Relaxed surfaces of Fe6Sn23 (Fm-3m)

Miller indices refer to the conventional cell with roughly a = 13.7 Å. A slab's termination, or an adsorbate's site, needn't be the most stable one. Unless it was free, the lattice is the bulk crystal's, which may come from another functional.

A (111) slab with H added as an adsorbate (24 Fe, 1 H and 92 Sn atoms, net moment 0.9 μB), relaxed in RPBE with the first 58 atoms held:
117
Lattice="9.8386 0 0 0 17.0236 0 0 0 28.5267" pbc="T T F"
Sn 2.37 1.343 6.034
Sn 7.469 1.343 6.034
Sn 4.919 5.765 6.015
Sn 2.549 9.855 6.034
Sn 7.289 9.855 6.034
Sn 0 14.277 6.015
Sn 1.655 4.699 6.069
Sn 8.184 4.699 6.069
Sn 0 7.577 6.058
Sn 3.264 13.211 6.069
Sn 6.574 13.211 6.069
Sn 4.919 16.089 6.058
Fe 0 2.768 6.911
Fe 2.492 7.1 6.924
Fe 7.347 7.1 6.924
Fe 4.919 11.28 6.911
Fe 2.428 15.612 6.924
Fe 7.411 15.612 6.924
Sn 4.919 2.823 6.97
Sn 0 11.334 6.97
Sn 4.919 8.478 7.708
Sn 0 16.99 7.708
Sn 0 5.672 8.644
Sn 4.919 14.184 8.644
Sn 3.263 0.054 8.986
Sn 6.576 0.054 8.986
Sn 1.667 2.781 8.982
Sn 8.171 2.781 8.982
Sn 3.333 5.651 8.99
Sn 6.505 5.651 8.99
Sn 1.657 8.566 8.986
Sn 8.182 8.566 8.986
Sn 3.252 11.293 8.982
Sn 6.586 11.293 8.982
Sn 1.586 14.162 8.99
Sn 8.253 14.162 8.99
Sn 4.919 2.831 10.281
Sn 0 11.343 10.281
Sn 4.919 8.466 11.005
Sn 0 16.978 11.005
Fe 4.919 0.144 11.065
Fe 2.583 4.164 11.061
Fe 7.255 4.164 11.061
Fe 0 8.655 11.065
Fe 2.336 12.676 11.061
Fe 7.503 12.676 11.061
Sn 0 3.731 11.726
Sn 1.664 6.622 11.724
Sn 8.174 6.622 11.724
Sn 4.919 12.243 11.726
Sn 3.255 15.134 11.724
Sn 6.584 15.134 11.724
Sn 2.664 1.519 12.106
Sn 7.175 1.519 12.106
Sn 4.919 5.398 12.11
Sn 2.255 10.031 12.106
Sn 7.583 10.031 12.106
Sn 0 13.91 12.11
Sn 4.919 0.204 13.917
Sn 2.653 4.099 13.924
Sn 7.186 4.099 13.924
Sn 0 8.728 13.917
Sn 2.261 12.609 13.923
Sn 7.578 12.609 13.923
Sn 0 1.892 14.293
Sn 3.254 7.501 14.302
Sn 6.584 7.501 14.302
Sn 4.919 10.389 14.296
Sn 1.672 16.021 14.291
Sn 8.167 16.021 14.291
Fe 2.569 1.453 14.971
Fe 7.27 1.453 14.971
Fe 4.919 5.47 14.964
Sn 0 5.644 14.999
Fe 2.337 9.961 14.965
Fe 7.502 9.961 14.965
Fe 0 14.003 14.969
Sn 4.919 14.153 15.012
Sn 4.919 2.772 15.712
Sn 0 11.298 15.746
Sn 3.269 5.535 17.045
Sn 6.57 5.535 17.045
Sn 1.584 8.463 17.028
Sn 8.255 8.463 17.028
Sn 3.256 11.331 17.048
Sn 6.583 11.331 17.048
Sn 1.67 14.057 17.038
Sn 8.169 14.057 17.038
Sn 3.339 17.005 17.045
Sn 6.5 17.005 17.045
Sn 1.661 2.838 17.07
Sn 8.178 2.838 17.07
Sn 4.919 8.447 17.35
Sn 0 16.926 17.295
Sn 0 5.629 18.291
Sn 4.919 14.151 18.328
Sn 4.919 2.785 19.001
Fe 2.408 7.003 19.095
Fe 7.43 7.003 19.095
Sn 0 11.293 19.055
Fe 4.919 11.342 19.126
Fe 2.494 15.522 19.096
Fe 7.345 15.522 19.096
Fe 0 2.859 19.16
Sn 1.65 0.909 19.896
Sn 8.189 0.909 19.896
Sn 4.919 6.534 19.926
Sn 3.269 9.396 19.949
Sn 6.569 9.396 19.949
Sn 0 15.054 19.937
Sn 2.352 4.257 20.012
Sn 7.486 4.257 20.012
Sn 0 8.347 19.998
Sn 2.542 12.768 19.99
Sn 7.297 12.768 19.99
Sn 4.919 16.879 20.001
H 0 3.575 20.548

A (111) slab with CH3 added as an adsorbate (1 C, 24 Fe, 3 H and 92 Sn atoms, net moment 0.8 μB), relaxed in RPBE with the first 58 atoms held:
120
Lattice="9.8386 0 0 0 17.0236 0 0 0 28.5267" pbc="T T F"
Sn 2.37 1.343 6.034
Sn 7.469 1.343 6.034
Sn 4.919 5.765 6.015
Sn 2.549 9.855 6.034
Sn 7.289 9.855 6.034
Sn 0 14.277 6.015
Sn 1.655 4.699 6.069
Sn 8.184 4.699 6.069
Sn 0 7.577 6.058
Sn 3.264 13.211 6.069
Sn 6.574 13.211 6.069
Sn 4.919 16.089 6.058
Fe 0 2.768 6.911
Fe 2.492 7.1 6.924
Fe 7.347 7.1 6.924
Fe 4.919 11.28 6.911
Fe 2.428 15.612 6.924
Fe 7.411 15.612 6.924
Sn 4.919 2.823 6.97
Sn 0 11.334 6.97
Sn 4.919 8.478 7.708
Sn 0 16.99 7.708
Sn 0 5.672 8.644
Sn 4.919 14.184 8.644
Sn 3.263 0.054 8.986
Sn 6.576 0.054 8.986
Sn 1.667 2.781 8.982
Sn 8.171 2.781 8.982
Sn 3.333 5.651 8.99
Sn 6.505 5.651 8.99
Sn 1.657 8.566 8.986
Sn 8.182 8.566 8.986
Sn 3.252 11.293 8.982
Sn 6.586 11.293 8.982
Sn 1.586 14.162 8.99
Sn 8.253 14.162 8.99
Sn 4.919 2.831 10.281
Sn 0 11.343 10.281
Sn 4.919 8.466 11.005
Sn 0 16.978 11.005
Fe 4.919 0.144 11.065
Fe 2.583 4.164 11.061
Fe 7.255 4.164 11.061
Fe 0 8.655 11.065
Fe 2.336 12.676 11.061
Fe 7.503 12.676 11.061
Sn 0 3.731 11.726
Sn 1.664 6.622 11.724
Sn 8.174 6.622 11.724
Sn 4.919 12.243 11.726
Sn 3.255 15.134 11.724
Sn 6.584 15.134 11.724
Sn 2.664 1.519 12.106
Sn 7.175 1.519 12.106
Sn 4.919 5.398 12.11
Sn 2.255 10.031 12.106
Sn 7.583 10.031 12.106
Sn 0 13.91 12.11
Sn 4.919 0.226 13.928
Sn 2.66 4.094 13.911
Sn 7.179 4.094 13.911
Sn 0 8.735 13.922
Sn 2.25 12.606 13.915
Sn 7.588 12.606 13.915
Sn 0 1.874 14.284
Sn 3.254 7.507 14.296
Sn 6.585 7.507 14.296
Sn 4.919 10.394 14.301
Sn 1.671 16.016 14.308
Sn 8.167 16.016 14.308
Fe 2.572 1.455 14.933
Fe 7.267 1.455 14.933
Fe 4.919 5.475 14.963
Sn 0 5.65 15.008
Fe 2.336 9.964 14.968
Fe 7.503 9.964 14.968
Fe 0 13.989 14.967
Sn 4.919 14.127 14.998
Sn 4.919 2.784 15.735
Sn 0 11.303 15.755
Sn 1.672 2.821 17.022
Sn 8.167 2.821 17.022
Sn 3.258 5.563 17.031
Sn 6.581 5.563 17.031
Sn 1.59 8.472 17.031
Sn 8.248 8.472 17.031
Sn 3.262 11.367 17.032
Sn 6.576 11.367 17.032
Sn 1.674 14.088 17.037
Sn 8.165 14.088 17.037
Sn 3.364 16.998 17.002
Sn 6.475 16.998 17.002
Sn 4.919 8.462 17.366
Sn 0 16.979 17.383
Sn 0 5.621 18.329
Sn 4.919 14.2 18.367
Sn 4.919 2.619 19.106
Fe 0 2.816 19.096
Fe 2.43 7.014 19.1
Fe 7.409 7.014 19.1
Sn 0 11.311 19.056
Fe 4.919 11.362 19.122
Fe 2.517 15.549 19.103
Fe 7.322 15.549 19.103
Sn 1.669 0.899 19.955
Sn 8.169 0.899 19.955
Sn 2.402 4.222 19.951
Sn 7.436 4.222 19.951
Sn 4.919 6.553 19.965
Sn 0 8.362 19.979
Sn 3.267 9.423 19.953
Sn 6.572 9.423 19.953
Sn 2.542 12.792 19.979
Sn 7.297 12.792 19.979
Sn 0 15.067 19.953
Sn 4.919 16.727 20.254
C 4.919 16.643 22.492
H 4.919 15.588 22.795
H 4.018 0.117 22.869
H 5.82 0.117 22.869

A (111) slab (24 Fe and 92 Sn atoms), relaxed in RPBE with the first 58 atoms held:
116
Lattice="9.8386 0 0 0 17.0236 0 0 0 28.5267" pbc="T T F"
Sn 2.37 1.343 6.034
Sn 7.469 1.343 6.034
Sn 4.919 5.765 6.015
Sn 2.549 9.855 6.034
Sn 7.289 9.855 6.034
Sn 0 14.277 6.015
Sn 1.655 4.699 6.069
Sn 8.184 4.699 6.069
Sn 0 7.577 6.058
Sn 3.264 13.211 6.069
Sn 6.574 13.211 6.069
Sn 4.919 16.089 6.058
Fe 0 2.768 6.911
Fe 2.492 7.1 6.924
Fe 7.347 7.1 6.924
Fe 4.919 11.28 6.911
Fe 2.428 15.612 6.924
Fe 7.411 15.612 6.924
Sn 4.919 2.823 6.97
Sn 0 11.334 6.97
Sn 4.919 8.478 7.708
Sn 0 16.99 7.708
Sn 0 5.672 8.644
Sn 4.919 14.184 8.644
Sn 3.263 0.054 8.986
Sn 6.576 0.054 8.986
Sn 1.667 2.781 8.982
Sn 8.171 2.781 8.982
Sn 3.333 5.651 8.99
Sn 6.505 5.651 8.99
Sn 1.657 8.566 8.986
Sn 8.182 8.566 8.986
Sn 3.252 11.293 8.982
Sn 6.586 11.293 8.982
Sn 1.586 14.162 8.99
Sn 8.253 14.162 8.99
Sn 4.919 2.831 10.281
Sn 0 11.343 10.281
Sn 4.919 8.466 11.005
Sn 0 16.978 11.005
Fe 4.919 0.144 11.065
Fe 2.583 4.164 11.061
Fe 7.255 4.164 11.061
Fe 0 8.655 11.065
Fe 2.336 12.676 11.061
Fe 7.503 12.676 11.061
Sn 0 3.731 11.726
Sn 1.664 6.622 11.724
Sn 8.174 6.622 11.724
Sn 4.919 12.243 11.726
Sn 3.255 15.134 11.724
Sn 6.584 15.134 11.724
Sn 2.664 1.519 12.106
Sn 7.175 1.519 12.106
Sn 4.919 5.398 12.11
Sn 2.255 10.031 12.106
Sn 7.583 10.031 12.106
Sn 0 13.91 12.11
Sn 4.919 0.211 13.915
Sn 2.657 4.1 13.921
Sn 7.181 4.1 13.921
Sn 0 8.726 13.916
Sn 2.262 12.611 13.922
Sn 7.576 12.611 13.922
Sn 0 1.88 14.298
Sn 3.256 7.508 14.296
Sn 6.583 7.508 14.296
Sn 4.919 10.394 14.302
Sn 1.665 16.017 14.296
Sn 8.174 16.017 14.296
Fe 2.582 1.45 14.966
Fe 7.257 1.45 14.966
Fe 4.919 5.476 14.958
Sn 0 5.649 15.007
Fe 2.336 9.964 14.966
Fe 7.502 9.964 14.966
Fe 0 13.988 14.963
Sn 4.919 14.159 15.02
Sn 4.919 2.782 15.733
Sn 0 11.297 15.736
Sn 1.664 2.827 17.045
Sn 8.174 2.827 17.045
Sn 3.26 5.554 17.037
Sn 6.578 5.554 17.037
Sn 1.585 8.469 17.029
Sn 8.254 8.469 17.029
Sn 3.257 11.341 17.047
Sn 6.582 11.341 17.047
Sn 1.661 14.067 17.04
Sn 8.178 14.067 17.04
Sn 3.337 16.976 17.03
Sn 6.502 16.976 17.03
Sn 4.919 8.441 17.372
Sn 0 16.957 17.367
Sn 0 5.636 18.318
Sn 4.919 14.147 18.336
Sn 4.919 2.798 19.048
Sn 0 11.301 19.05
Fe 0 2.844 19.121
Fe 2.426 7.02 19.099
Fe 7.412 7.02 19.099
Fe 4.919 11.355 19.126
Fe 2.495 15.531 19.104
Fe 7.344 15.531 19.104
Sn 1.654 0.91 19.95
Sn 8.184 0.91 19.95
Sn 2.373 4.267 19.989
Sn 7.466 4.267 19.989
Sn 4.919 6.549 19.97
Sn 0 8.358 19.993
Sn 3.266 9.419 19.953
Sn 6.573 9.419 19.953
Sn 2.538 12.777 19.992
Sn 7.301 12.777 19.992
Sn 0 15.065 19.965
Sn 4.919 16.879 19.993
